Relaxed structures: Fm-3m MnSe(100) on Fm-3m MnS(100)

1 cell of MnSe(100) on 1 of MnS(100), with [011] along [011]; the film is strained by −4.5% and −4.8% in the plane and +2.7% along its normal. The learned potential PET-MAD placed the film on the substrate, for up to three pairs of terminations. DFT then relaxed up to 6 Å on each side of the interface, with the rest of the substrate held and the rest of the film rigid, and the same atoms of each slab alone.

The interface (32 Mn, 14 S and 18 Se atoms), relaxed in r2SCAN+rVV10:
64
Lattice="3.646 0 0 0 7.261 0 0 0 56" pbc="T T F"
S 1.822 1.75 7.617
S 1.822 5.382 7.617
Mn 3.644 3.568 7.805
Mn 3.644 7.199 7.802
Mn 1.822 1.754 10.237
Mn 1.822 5.384 10.236
S 3.646 3.567 10.321
S 0 7.198 10.319
S 1.823 1.753 12.893
Mn 0 3.568 12.893
S 1.823 5.383 12.893
Mn 0 7.199 12.893
Mn 1.823 1.768 15.466
S 0 3.584 15.466
Mn 1.823 5.399 15.466
S 0 7.214 15.466
S 1.823 1.784 18.038
Mn 0 3.599 18.038
S 1.823 5.415 18.038
Mn 0 7.23 18.038
Mn 1.822 1.786 20.633
S 3.645 3.601 20.637
Mn 1.822 5.417 20.632
S 3.645 7.231 20.639
S 1.823 1.785 23.243
Mn 3.645 3.601 23.212
S 1.823 5.415 23.241
Mn 3.645 7.233 23.213
Mn 1.822 1.788 25.876
Mn 1.821 5.418 25.875
Se 3.645 3.601 25.955
Se 3.645 7.232 25.957
Se 1.825 1.784 28.738
Mn 0.002 3.601 28.748
Se 1.825 5.416 28.738
Mn 0.002 7.232 28.75
Mn 1.825 1.789 31.542
Se 0.002 3.604 31.542
Mn 1.825 5.42 31.542
Se 0.002 7.235 31.542
Se 1.825 1.794 34.315
Mn 0.002 3.609 34.315
Se 1.825 5.424 34.315
Mn 0.002 7.239 34.315
Mn 1.825 1.798 37.087
Se 0.002 3.613 37.087
Mn 1.825 5.428 37.087
Se 0.002 7.244 37.087
Se 1.825 1.802 39.86
Mn 0.002 3.617 39.86
Se 1.825 5.433 39.86
Mn 0.002 7.248 39.86
Mn 1.825 1.806 42.632
Se 0.002 3.622 42.632
Mn 1.825 5.437 42.632
Se 0.002 7.252 42.632
Se 1.825 1.804 45.41
Se 1.825 5.434 45.41
Mn 0.002 3.62 45.582
Mn 0.002 7.251 45.584
Mn 1.824 1.803 48.091
Mn 1.824 5.433 48.091
Se 0.003 3.617 48.382
Se 0.002 7.248 48.383

The strained slab of Fm-3m MnSe(100) alone (18 Mn and 18 Se atoms), relaxed in r2SCAN+rVV10:
36
Lattice="3.646 0 0 0 7.261 0 0 0 35.84" pbc="T T F"
Se 3.645 3.588 6.619
Se 3.645 7.219 6.619
Mn 1.822 1.75 7.008
Mn 1.822 5.38 7.008
Mn 0.002 0.03 9.353
Mn 0.002 3.66 9.353
Se 1.825 1.83 9.618
Se 1.825 5.46 9.618
Mn 1.825 1.789 12.373
Se 0.002 3.604 12.373
Mn 1.825 5.42 12.373
Se 0.002 7.235 12.373
Se 1.825 1.794 15.145
Mn 0.002 3.609 15.145
Se 1.825 5.424 15.145
Mn 0.002 7.239 15.145
Mn 1.825 1.798 17.918
Se 0.002 3.613 17.918
Mn 1.825 5.428 17.918
Se 0.002 7.244 17.918
Se 1.825 1.802 20.69
Mn 0.002 3.617 20.69
Se 1.825 5.433 20.69
Mn 0.002 7.248 20.69
Mn 1.825 1.806 23.463
Se 0.002 3.622 23.463
Mn 1.825 5.437 23.463
Se 0.002 7.252 23.463
Se 1.825 1.804 26.24
Se 1.825 5.434 26.24
Mn 0.002 3.62 26.412
Mn 0.002 7.251 26.415
Mn 1.824 1.803 28.922
Mn 1.824 5.433 28.921
Se 0.003 3.617 29.213
Se 0.002 7.248 29.213
